Relaxed surfaces of TiRu7O16 (Immm)

Miller indices refer to the conventional cell with roughly a = 6.4 Å, b = 6.4 Å, c = 12.4 Å. A slab's termination, or an adsorbate's site, needn't be the most stable one. Unless it was free, the lattice is the bulk crystal's, which may come from another functional.

A (100) slab with C added as an adsorbate (1 C, 48 O, 21 Ru and 3 Ti atoms, net moment 11.9 μB), relaxed in r2SCAN with the first 44 atoms held:
73
Lattice="6.4056 0 0 0 12.3246 0 0 0 23.638" pbc="T T F"
O 0 6.162 6.136
O 0 0 6.169
O 0 3.103 6.153
O 0 9.222 6.153
O 1.977 4.681 7.217
O 4.429 4.681 7.217
O 1.977 7.643 7.217
O 4.429 7.643 7.217
Ru 0 1.546 7.285
O 1.98 1.554 7.303
O 4.425 1.554 7.303
Ru 0 4.631 7.263
Ru 0 7.694 7.263
Ru 0 10.779 7.285
O 1.98 10.771 7.303
O 4.425 10.771 7.303
Ru 3.203 0 7.47
Ru 3.203 3.127 7.477
Ti 3.203 6.162 7.521
Ru 3.203 9.197 7.477
O 0 0 8.608
O 0 3.091 8.626
O 0 6.162 8.624
O 0 9.234 8.626
O 3.203 0 9.32
O 3.203 3.07 9.322
O 3.203 6.162 9.308
O 3.203 9.254 9.322
Ti 0 0 10.569
O 1.263 1.502 10.569
Ru 3.203 1.542 10.569
O 5.142 1.502 10.569
Ru 0 3.062 10.569
O 1.259 4.616 10.569
Ru 3.203 4.606 10.569
O 5.147 4.616 10.569
Ru 0 6.162 10.569
O 1.259 7.708 10.569
Ru 3.203 7.719 10.569
O 5.147 7.708 10.569
Ru 0 9.262 10.569
O 1.263 10.823 10.569
Ru 3.203 10.783 10.569
O 5.142 10.823 10.569
O 3.204 0.014 11.814
O 3.208 3.071 11.822
O 3.202 6.165 11.833
O 3.216 9.24 11.808
O 6.403 0.051 12.511
O 0.009 3.098 12.512
O 0.016 6.153 12.511
O 0.002 9.202 12.491
Ti 3.214 6.139 13.624
Ru 3.247 0.048 13.739
Ru 3.22 3.133 13.669
Ru 3.25 9.155 13.714
O 1.903 10.768 13.655
O 4.441 10.77 13.654
Ru 6.265 10.78 13.745
Ru 0.032 1.563 13.855
O 2.002 1.584 13.868
O 4.447 1.571 13.867
Ru 0.017 4.629 13.894
O 1.993 4.675 13.927
O 4.45 4.683 13.925
O 4.452 7.63 13.919
Ru 0.028 7.679 13.874
O 2.012 7.611 13.963
C 2.511 10.779 14.811
O 6.37 0 14.895
O 6.373 9.22 14.917
O 0.016 3.122 15.012
O 0.015 6.15 15.02

A (100) slab with C added as an adsorbate (1 C, 48 O, 21 Ru and 3 Ti atoms, net moment 9.5 μB), relaxed in r2SCAN with the first 44 atoms held:
73
Lattice="6.4056 0 0 0 12.3246 0 0 0 23.638" pbc="T T F"
O 0 6.162 6.136
O 0 0 6.169
O 0 3.103 6.153
O 0 9.222 6.153
O 1.977 4.681 7.217
O 4.429 4.681 7.217
O 1.977 7.643 7.217
O 4.429 7.643 7.217
Ru 0 1.546 7.285
O 1.98 1.554 7.303
O 4.425 1.554 7.303
Ru 0 4.631 7.263
Ru 0 7.694 7.263
Ru 0 10.779 7.285
O 1.98 10.771 7.303
O 4.425 10.771 7.303
Ru 3.203 0 7.47
Ru 3.203 3.127 7.477
Ti 3.203 6.162 7.521
Ru 3.203 9.197 7.477
O 0 0 8.608
O 0 3.091 8.626
O 0 6.162 8.624
O 0 9.234 8.626
O 3.203 0 9.32
O 3.203 3.07 9.322
O 3.203 6.162 9.308
O 3.203 9.254 9.322
Ti 0 0 10.569
O 1.263 1.502 10.569
Ru 3.203 1.542 10.569
O 5.142 1.502 10.569
Ru 0 3.062 10.569
O 1.259 4.616 10.569
Ru 3.203 4.606 10.569
O 5.147 4.616 10.569
Ru 0 6.162 10.569
O 1.259 7.708 10.569
Ru 3.203 7.719 10.569
O 5.147 7.708 10.569
Ru 0 9.262 10.569
O 1.263 10.823 10.569
Ru 3.203 10.783 10.569
O 5.142 10.823 10.569
O 3.203 0.005 11.818
O 3.203 3.067 11.815
O 3.203 6.163 11.842
O 3.203 9.255 11.815
O 0 6.189 12.515
O 0 9.228 12.492
O 0 0.021 12.562
O 0 3.096 12.553
Ti 3.203 6.176 13.624
Ru 3.203 0.006 13.671
Ru 3.203 3.135 13.667
Ru 3.203 9.203 13.659
Ru 0 1.517 13.846
Ru 0 4.719 13.754
O 1.987 10.767 13.832
O 4.419 10.767 13.832
O 1.976 1.556 13.852
O 4.43 1.556 13.852
O 1.958 4.692 13.948
O 4.447 4.692 13.948
Ru 0 7.738 13.896
O 1.979 7.654 13.928
O 4.427 7.654 13.928
Ru 0 10.76 13.871
O 0 6.259 14.999
O 0 9.242 15.033
O 0 12.197 14.992
O 0 3.281 15.493
C 0 2.227 15.996

A (114) slab (80 O, 35 Ru and 5 Ti atoms, net moment 10 μB), relaxed in r2SCAN:
120
Lattice="9.0554 0 0 4.5208 10.9533 0 0 0 26.4889" pbc="T T F"
O 10.356 6.731 7.44
O 5.849 6.759 7.431
O 9.991 9.493 7.441
O 5.423 9.551 7.433
O 1.331 1.293 7.496
O 5.796 1.309 7.465
O 5.466 4.049 7.459
O 10.008 3.981 7.46
Ru 6.618 8.295 8.145
Ru 11.17 8.261 8.146
Ru 4.631 0.029 8.215
Ru 4.672 5.539 8.219
Ru 9.212 5.495 8.193
Ti 0.127 0.034 8.344
Ru 2.135 2.752 8.273
Ru 6.612 2.772 8.255
O 8.079 1.627 8.904
O 3.219 4.382 8.907
O 7.756 4.385 8.9
O 3.581 7.164 8.859
O 8.118 7.169 8.917
O 7.709 9.858 8.942
O 12.21 9.872 8.889
O 3.588 1.607 9.005
O 5.918 8.374 9.93
O 10.434 8.371 9.907
O 0.915 0.107 9.979
O 5.402 0.148 9.969
O 1.314 2.869 9.979
O 5.841 2.87 10.003
O 5.475 5.624 9.951
O 9.98 5.65 9.953
Ru 4.502 7.214 10.632
Ti 8.938 7.207 10.597
Ru 8.981 1.705 10.708
Ru 6.831 4.438 10.655
Ru 2.282 4.466 10.66
Ru 6.854 9.943 10.732
Ru 11.327 9.946 10.692
Ru 4.484 1.732 10.763
O 7.694 6.046 11.436
O 3.143 6.077 11.424
O 3.645 8.815 11.449
O 8.201 8.787 11.449
O 3.162 0.582 11.53
O 7.656 0.588 11.5
O 3.613 3.349 11.518
O 8.16 3.312 11.476
O 5.932 4.585 12.434
O 10.424 4.605 12.439
O 5.398 7.341 12.43
O 9.937 7.335 12.428
O 0.871 1.839 12.483
O 5.413 1.864 12.55
O 5.923 10.063 12.495
O 10.444 10.064 12.487
Ti 4.528 3.467 13.244
Ru 9.055 3.467 13.244
Ru 6.792 6.203 13.206
Ru 11.305 6.228 13.195
Ru 9.068 8.927 13.247
Ru 4.508 8.96 13.241
Ru 2.263 0.731 13.283
Ru 6.806 0.706 13.294
O 3.642 5.07 13.939
O 7.687 2.329 14.05
O 8.184 5.095 14.006
O 7.653 7.824 13.994
O 12.188 7.823 14.001
O 3.123 2.349 14.055
O 8.178 10.546 14.059
O 12.695 10.552 14.061
O 5.443 3.585 14.971
O 9.95 3.622 15.013
O 10.455 6.346 14.989
O 5.893 6.352 14.959
O 5.375 9.1 15.04
O 9.931 9.073 15.04
O 1.362 0.888 15.053
O 5.912 0.857 15.064
Ru 4.572 5.202 15.726
Ru 2.224 2.496 15.833
Ru 6.773 2.468 15.829
Ru 9.129 5.229 15.781
Ru 6.722 7.944 15.756
Ru 11.305 7.941 15.797
Ti 4.638 10.68 15.892
Ru 9.075 10.673 15.857
O 3.58 1.309 16.538
O 8.131 1.284 16.535
O 3.214 4.064 16.486
O 7.741 4.065 16.51
O 3.654 6.786 16.519
O 8.14 6.826 16.51
O 7.659 9.513 16.559
O 12.198 9.516 16.582
O 5.467 5.327 17.484
O 5.867 8.03 17.547
O 1.299 2.549 17.589
O 5.837 2.552 17.582
O 10.032 5.307 17.585
O 10.422 8.015 17.6
O 5.458 10.718 17.572
O 9.995 10.723 17.63
Ti 8.928 6.9 18.145
Ru 2.443 4.161 18.234
Ru 6.92 4.182 18.216
Ru 4.383 1.395 18.27
Ru 8.899 1.439 18.296
Ru 4.424 6.905 18.274
Ru 6.958 9.592 18.344
Ru 11.462 9.626 18.343
O 7.755 0.203 19.049
O 3.589 2.885 19.029
O 8.102 2.952 19.028
O 3.26 5.625 19.024
O 7.725 5.641 18.993
O 3.585 8.394 19.048
O 3.207 0.175 19.058
O 8.153 8.336 19.055

A (110) slab (48 O, 21 Ru and 3 Ti atoms, net moment 5.7 μB), relaxed in r2SCAN with the first 32 atoms held:
72
Lattice="7.6468 0 0 -2.2851 7.2974 0 0 0 27.8098" pbc="T T F"
O 5.904 0.171 11.404
O 3.405 2.013 11.4
O 0.903 3.851 11.4
O -1.601 5.685 11.404
O 0.82 1.116 11.897
O 5.973 2.924 11.878
O 3.496 4.758 11.889
O 1.005 6.574 11.878
Ru 2.591 0.903 12.775
Ru 0.088 2.742 12.775
Ru 5.267 4.555 12.775
Ru 2.773 6.388 12.775
O 4.352 0.722 13.673
O 1.859 2.53 13.653
O -0.612 4.369 13.673
O 4.545 6.186 13.662
O 4.422 3.475 14.146
O 1.995 5.258 14.146
O 6.92 1.633 14.151
O -0.51 7.092 14.151
Ru 5.145 1.834 15.039
Ti 2.679 3.646 15.039
Ru 0.213 5.458 15.039
Ru 5.36 7.295 15.039
O 5.867 0.2 15.927
O 3.363 2.034 15.932
O 0.936 3.817 15.932
O -1.563 5.659 15.927
O 0.813 1.106 16.416
O 5.969 2.923 16.405
O 3.499 4.762 16.425
O 1.005 6.57 16.405
O 0.991 1.349 7.303
O 6.072 3.1 7.342
O 3.594 4.891 7.286
O 1.144 6.721 7.342
Ru 2.567 0.878 8.275
Ru 0.071 2.712 8.275
Ru 5.19 4.499 8.274
Ru 2.743 6.297 8.274
O 4.405 0.746 9.095
O 1.907 2.596 9.095
O -0.605 4.426 9.095
O 4.579 6.233 9.117
O 6.977 1.64 9.614
O 4.453 3.438 9.64
O 1.95 5.277 9.64
O -0.519 7.148 9.614
Ru 5.201 1.829 10.496
Ru 2.686 3.656 10.527
Ru 0.191 5.51 10.496
Ti 5.338 7.266 10.601
Ru 2.575 0.91 17.308
Ru 0.099 2.729 17.308
Ru 5.271 4.563 17.285
Ru 2.779 6.394 17.285
O 4.336 0.714 18.183
O 1.868 2.542 18.185
O -0.614 4.351 18.183
O 4.528 6.163 18.26
O 7 1.649 18.729
O 4.496 3.46 18.689
O 1.958 5.324 18.689
O -0.518 7.173 18.729
Ru 5.151 1.742 19.531
Ru 2.652 3.61 19.496
Ru 0.123 5.436 19.531
Ti 5.252 7.148 19.608
O 6.012 0.359 20.543
O 3.56 2.174 20.455
O 1.011 4.047 20.455
O -1.454 5.845 20.543

A (011) slab (32 O, 14 Ru and 2 Ti atoms, net moment 0.5 μB), relaxed in r2SCAN with the first 18 atoms held:
48
Lattice="6.4007 0 0 3.2003 6.9449 0 0 0 25.7728" pbc="T T F"
O 3.2 0.679 11.012
Ru 3.2 4.332 11.307
O 6.401 1.035 11.596
O 1.959 2.954 12.023
O 4.442 2.954 12.023
Ti 6.401 2.954 12.023
O 6.401 4.873 12.45
Ru 3.2 1.576 12.739
O 3.2 5.229 13.034
O 1.932 0.221 13.443
O 4.469 0.221 13.443
Ru 6.401 0.239 13.434
O 6.401 2.201 13.839
Ru 6.401 5.804 14.151
O 3.2 2.474 14.466
Ru 3.2 4.431 14.865
O 5.147 4.431 14.865
O 7.654 4.431 14.865
O 3.199 2.168 7.409
O 5.061 3.982 7.748
O 7.739 3.982 7.746
Ru 3.199 4.136 7.873
O 3.198 5.94 8.309
Ru 6.4 2.944 8.467
O 6.399 6.5 8.809
Ru 3.2 1.386 9.069
O 1.215 1.464 9.094
O 5.184 1.464 9.093
O 3.2 3.372 9.643
Ru 6.4 0.073 9.816
O 6.401 3.752 10.184
O 4.462 5.688 10.618
Ru 6.4 5.697 10.597
O 8.338 5.688 10.618
O 3.169 6.393 15.249
Ru 6.393 3.086 15.617
O 6.452 6.647 15.906
Ru 3.233 1.634 16.299
O 5.221 1.641 16.289
O 1.274 1.712 16.338
O 3.228 3.467 16.667
Ru 6.481 0.29 16.998
O 5.865 4.34 17.365
Ru 3.938 4.919 17.566
Ti 6.674 6.13 17.668
O 8.471 5.759 17.835
O 3.476 0.966 18.097
O 4.61 6.511 18.314

A (112) slab (48 O, 21 Ru and 3 Ti atoms, net moment 3.8 μB), relaxed in r2SCAN with the first 28 atoms held:
72
Lattice="7.6468 0 0 0.0041 9.0554 0 0 0 25.1269" pbc="T T F"
O 6.711 5.418 10.448
O 6.743 0.886 10.479
O 0.612 3.159 10.999
O 0.616 7.686 11
Ru 2.38 2.261 11.184
Ru 2.377 6.789 11.181
O 4.151 1.374 11.386
O 4.148 5.911 11.393
O 5.652 3.631 11.888
O 5.695 8.164 11.911
Ru 7.434 4.524 12.088
Ru 7.47 9.052 12.113
O 1.601 0.89 12.314
O 1.563 5.413 12.29
O 3.102 3.147 12.815
O 3.109 7.666 12.808
Ru 4.874 2.26 13.017
Ru 4.88 6.788 13.02
O 6.642 1.362 13.202
O 6.642 5.89 13.201
O 0.51 3.635 13.722
O 0.546 8.158 13.753
Ru 2.287 4.523 13.925
Ti 2.289 9.051 13.925
O 4.028 0.889 14.097
O 4.065 5.411 14.128
O 5.58 3.156 14.649
O 5.58 7.684 14.647
O 3.579 7.919 7.222
O 3.578 3.373 7.272
O 6.598 6.364 7.427
O 6.644 1.735 7.502
Ru 4.942 2.249 7.762
Ru 4.913 6.811 7.79
O 0.811 8.124 8.244
O 0.838 3.568 8.297
Ru 2.463 4.409 8.547
Ru 2.434 8.945 8.494
O 4.19 0.909 8.761
O 4.199 5.468 8.817
O 5.785 3.226 9.179
O 5.81 7.776 9.211
Ru 7.539 2.319 9.315
Ru 7.555 6.892 9.291
O 1.642 1.339 9.538
O 1.639 5.882 9.525
O 3.238 3.621 10.12
O 3.214 8.159 10.095
Ru 4.952 0.034 10.345
Ti 5.058 4.603 10.414
Ru 7.357 2.286 14.785
Ru 7.345 6.827 14.768
O 1.447 5.883 15.026
O 1.45 1.376 15.055
O 3.026 3.599 15.569
O 2.971 8.099 15.575
Ru 4.728 0.043 15.794
Ru 4.763 4.558 15.828
O 6.49 0.953 15.889
O 6.503 5.512 15.912
O 0.474 3.217 16.378
O 0.443 7.685 16.372
Ru 2.225 2.173 16.616
Ru 2.182 6.598 16.675
O 3.818 1.288 16.83
O 3.819 5.798 16.86
Ti 7.269 4.531 17.262
Ru 7.346 9.047 17.341
O 5.638 3.868 17.578
O 5.635 8.525 17.597
O 1.034 1.129 17.827
O 1.09 5.586 17.872

A (111) slab (80 O, 35 Ru and 5 Ti atoms, net moment 9.2 μB), relaxed in r2SCAN with the first 44 atoms held:
120
Lattice="9.0554 0 0 4.5242 13.13 0 0 0 25.4012" pbc="T T F"
Ru 2.262 5.112 10.841
Ru 6.79 5.107 10.843
O 3.148 6.871 11.139
O 7.667 6.868 11.131
O 5.413 8.496 11.063
O 9.946 8.451 11.074
Ru 9.052 10.218 11.377
Ru 4.524 10.258 11.362
O 1.385 0.478 11.608
O 5.904 0.475 11.6
O 8.163 11.979 11.676
O 12.686 12.024 11.665
Ru 2.262 2.238 11.897
Ru 6.79 2.233 11.898
O 5.413 5.582 12.134
O 9.946 5.624 12.113
O 3.159 3.981 12.212
O 7.687 3.983 12.212
Ru 4.524 7.346 12.432
Ti 9.052 7.346 12.432
O 3.635 9.109 12.731
O 5.89 10.71 12.652
O 10.417 10.708 12.653
O 8.158 9.067 12.751
Ru 6.786 12.453 12.968
Ru 11.314 12.458 12.966
O 5.418 2.667 13.199
O 9.941 2.712 13.188
O 3.139 1.083 13.256
O 7.676 1.086 13.264
Ru 4.524 4.434 13.502
Ru 9.052 4.473 13.487
O 5.901 7.821 13.725
O 10.437 7.824 13.733
O 3.635 6.195 13.801
O 8.158 6.24 13.79
Ru 6.786 9.579 14.023
Ru 11.314 9.584 14.022
O 9.942 12.97 14.238
O 7.683 11.329 14.337
O 12.211 11.327 14.337
O 5.41 12.928 14.259
Ti 4.524 1.561 14.557
Ru 9.052 1.561 14.557
O 6.147 12.014 7.297
O 10.555 12.011 7.352
O 5.166 4.209 7.675
Ru 2.321 0.638 7.786
Ru 6.788 0.611 7.825
O 9.767 4.122 7.822
O 7.768 2.142 8.002
O 3.227 2.206 7.956
Ru 9.071 5.785 8.32
O 3.467 7.251 8.315
O 6.038 9.226 8.327
O 10.527 9.198 8.332
Ti 4.543 5.729 8.437
O 8.094 7.32 8.588
Ru 6.688 10.894 8.722
Ru 11.176 10.875 8.739
O 12.319 12.548 8.946
O 0.93 1.109 8.97
O 5.399 1.147 8.956
O 7.792 12.584 9.003
Ru 4.506 2.922 9.136
Ru 9.055 2.866 9.161
O 3.583 4.619 9.538
O 8.1 4.586 9.511
O 5.886 6.286 9.507
O 10.437 6.259 9.522
Ru 6.825 8.045 9.734
Ru 11.379 7.996 9.668
O 12.263 9.75 10.001
O 7.711 9.793 10.04
O 5.426 11.417 10.01
O 9.943 11.382 10.058
Ru 4.546 0.03 10.34
Ti 9.053 0.069 10.403
O 5.887 3.344 10.485
O 1.354 3.358 10.495
O 8.172 1.699 10.613
O 3.648 1.769 10.584
O 5.9 4.931 14.796
O 10.439 4.923 14.792
O 3.618 3.257 14.931
O 8.153 3.333 14.888
Ru 6.793 6.667 15.07
Ru 11.338 6.654 15.058
O 7.687 8.432 15.343
O 9.971 10.05 15.341
O 3.139 8.442 15.395
O 5.478 10.003 15.397
Ru 4.57 11.738 15.688
Ru 9.064 11.823 15.672
O 3.592 0.422 15.863
O 8.189 0.378 15.862
O 1.281 2.082 15.902
O 5.858 2.056 15.911
Ru 2.21 3.788 16.244
Ru 6.768 3.786 16.223
O 3.153 5.533 16.428
O 7.671 5.551 16.429
O 10.036 7.238 16.372
O 5.57 7.298 16.422
Ru 8.948 8.941 16.639
Ti 4.299 8.961 16.708
O 5.83 12.467 16.862
O 10.353 12.512 16.852
O 8.293 10.623 17.034
Ru 2.255 0.888 17.105
Ru 6.86 0.88 17.076
O 3.75 10.61 17.099
O 5.491 4.52 17.405
O 9.994 4.505 17.426
Ru 4.563 6.101 17.546
O 2.895 2.53 17.635
O 7.486 2.53 17.605
Ru 9.064 6.065 17.574
O 3.836 7.785 18.087
O 8.375 7.818 18.059

A (213) slab (80 O, 35 Ru and 5 Ti atoms, net moment 12.3 μB), relaxed in r2SCAN with the first 43 atoms held:
120
Lattice="7.6468 0 0 2.687 14.0668 0 0 0 26.721" pbc="T T F"
Ru 2.502 3.895 11.323
O 5.876 12.313 11.471
O 1.674 0.559 11.553
Ru 7.559 1.473 11.611
O 5.788 2.376 11.634
O 4.284 4.706 11.748
Ru 7.653 13.118 11.898
O 8.335 7.464 12.048
O 6.831 9.794 12.161
Ru 5.06 10.697 12.184
O 3.299 11.61 12.242
O 9.43 13.923 12.324
Ru 2.47 8.274 12.473
O 3.225 2.606 12.675
O 1.678 4.932 12.729
Ru 7.556 5.847 12.783
O 5.785 6.755 12.818
O 4.245 9.08 12.898
Ti 4.968 3.424 13.072
O 8.378 11.835 13.246
O 4.151 0.093 13.327
Ru 2.38 1.002 13.362
O 0.612 1.917 13.415
O 6.711 4.242 13.47
Ru 2.506 12.641 13.671
O 3.193 6.992 13.82
O 9.324 9.305 13.902
Ru 7.563 10.218 13.96
O 5.792 11.122 13.983
O 4.288 13.451 14.097
Ru 4.97 7.797 14.247
O 5.652 2.143 14.396
O 4.148 4.472 14.51
Ru 2.377 5.375 14.533
O 8.262 6.289 14.591
O 6.747 8.602 14.673
Ru 7.434 2.953 14.822
O 3.229 11.352 15.023
Ru 4.874 0.525 15.131
O 9.328 13.677 15.078
O 3.102 1.434 15.166
O 1.563 3.759 15.247
Ti 4.972 12.17 15.421
O 3.717 3.88 7.084
O 6.682 5.276 7.743
O 8.957 13.151 7.79
Ru 2.616 2.461 8.009
Ru 5.023 4.706 8.01
O 4.247 1.547 8.168
O 1.006 3.38 8.19
O 1.701 0.75 8.487
O 3.619 8.251 8.58
Ti 10.305 13.978 8.633
O 9.431 10.717 8.736
Ru 7.835 11.756 8.672
O 6.213 12.65 8.799
Ru 5.11 9.166 9.108
O 5.923 3.445 9.173
O 4.295 5.793 9.315
Ru 2.547 6.867 9.32
O 8.56 7.757 9.335
O 6.907 10.028 9.297
Ru 7.677 4.299 9.479
O 3.424 12.704 9.679
O 6.791 0.999 9.806
Ru 4.992 1.905 9.872
O 3.307 2.873 9.938
O 1.769 5.199 9.974
Ru 5.199 13.565 10.058
O 5.957 7.839 10.235
O 4.327 10.277 10.4
Ru 2.556 11.118 10.443
O 8.484 12.084 10.492
O 4.224 0.338 10.609
Ti 7.699 8.766 10.587
O 0.733 3.104 10.886
O 6.856 5.377 10.94
Ru 5.087 6.296 11.039
O 3.323 7.218 11.052
O 9.38 9.551 11.167
O 5.666 6.534 15.567
O 4.12 8.84 15.682
Ru 2.37 9.796 15.678
O 8.233 10.704 15.793
O 6.675 12.984 15.808
Ru 7.446 7.261 16.009
O 0.519 1.675 16.135
O 6.561 3.968 16.208
Ru 4.835 4.969 16.344
O 3.062 5.845 16.416
O 9.186 8.19 16.462
Ru 2.253 2.504 16.644
O 5.621 10.841 16.779
Ru 7.377 0.093 16.906
O 5.569 0.93 16.919
O 4.151 13.224 16.91
O 3.954 3.391 17.12
Ru 7.376 11.757 17.224
O 8.134 5.958 17.356
O 6.559 8.264 17.415
Ru 4.843 9.16 17.522
O 3.08 10.161 17.494
Ti 2.199 7.004 17.662
O 9.165 12.599 17.676
O 1.236 3.447 17.91
O 3.017 1.253 18.018
Ru 7.269 4.336 17.974
O 5.583 5.365 18.01
Ru 4.851 2.062 18.217
O 3.737 7.724 18.224
O 6.466 12.744 18.489
O 0.506 0.519 18.607
O 8.175 10.568 18.642
Ru 4.85 13.678 18.659
Ru 2.47 11.325 18.795
O 6.247 2.964 18.92
Ru 7.408 8.932 19.036
O 8.653 7.682 19.281
O 5.676 9.322 19.396
O 3.885 12.193 19.47
